Relaxed crystal structures

Nb2VB6 (P6/mmm), relaxed in r2SCAN+rVV10:
{"group": "P6/mmm", "cell": {"a": 3.064, "c": 9.645}, "sites": [["Nb", "2e", 0, 0, 0.3261], ["V", "1a", 0, 0, 0], ["B", "2d", "1/3", "2/3", 0.5], ["B", "4h", "1/3", "2/3", 0.1531]]}

Nb2Ru6B (Fm-3m), relaxed in r2SCAN+rVV10:
{"group": "Fm-3m", "cell": {"a": 7.882}, "sites": [["Nb", "8c", 0.25, 0.25, 0.25], ["Ru", "24e", 0.2603, 0, 0], ["B", "4a", 0, 0, 0]]}

YNb2O6 (C2/m), relaxed in r2SCAN+rVV10:
{"group": "C2/m", "cell": {"a": 10.125, "b": 3.825, "c": 7.048, "beta": 117.43}, "sites": [["Y", "2a", 0, 0, 0], ["Nb", "4i", 0.1796, 0, 0.6263], ["O", "4i", 0.021, 0, 0.694], ["O", "4i", 0.2819, 0, 0.4096], ["O", "4i", 0.3517, 0, 0.8977]]}

AuNb2Se6 (C2/m), relaxed in r2SCAN+rVV10:
{"group": "C2/m", "cell": {"a": 12.597, "b": 3.423, "c": 10.543, "beta": 116.24}, "sites": [["Au", "2a", 0, 0, 0], ["Nb", "4i", 0.3176, 0, 0.7083], ["Se", "4i", 0.01, 0, 0.2435], ["Se", "4i", 0.223, 0, 0.131], ["Se", "4i", 0.3413, 0, 0.46]]}

ZrNb2H6 (Immm), relaxed in r2SCAN+rVV10:
{"group": "Immm", "cell": {"a": 3.263, "b": 4.617, "c": 9.806}, "sites": [["Zr", "2a", 0, 0, 0], ["Nb", "4i", 0, 0, 0.3297], ["H", "4h", 0, 0.2335, 0.5], ["H", "8l", 0, 0.2579, 0.1702]]}

TaNb2B6 (P6/mmm), relaxed in r2SCAN+rVV10:
{"group": "P6/mmm", "cell": {"a": 3.094, "c": 9.941}, "sites": [["Ta", "1a", 0, 0, 0], ["Nb", "2e", 0, 0, 0.332], ["B", "2d", "1/3", "2/3", 0.5], ["B", "4h", "1/3", "2/3", 0.1649]]}

Nb2AlB6 (P6/mmm), relaxed in r2SCAN+rVV10:
{"group": "P6/mmm", "cell": {"a": 3.026, "c": 10.201}, "sites": [["Nb", "2e", 0, 0, 0.3352], ["Al", "1a", 0, 0, 0], ["B", "2d", "1/3", "2/3", 0.5], ["B", "4h", "1/3", "2/3", 0.1582]]}

LiNb2B6 (P6/mmm), relaxed in r2SCAN+rVV10:
{"group": "P6/mmm", "cell": {"a": 5.287, "c": 3.309}, "sites": [["Li", "1a", 0, 0, 0], ["Nb", "2c", "1/3", "2/3", 0], ["B", "6k", 0.3299, 0, 0.5]]}

K3BaNb4O12 (Im-3m), relaxed in r2SCAN+rVV10:
{"group": "Im-3m", "cell": {"a": 8.028}, "sites": [["Ba", "2a", 0, 0, 0], ["K", "6b", 0, 0.5, 0.5], ["Nb", "8c", 0.25, 0.25, 0.25], ["O", "24h", 0, 0.2483, 0.2483]]}
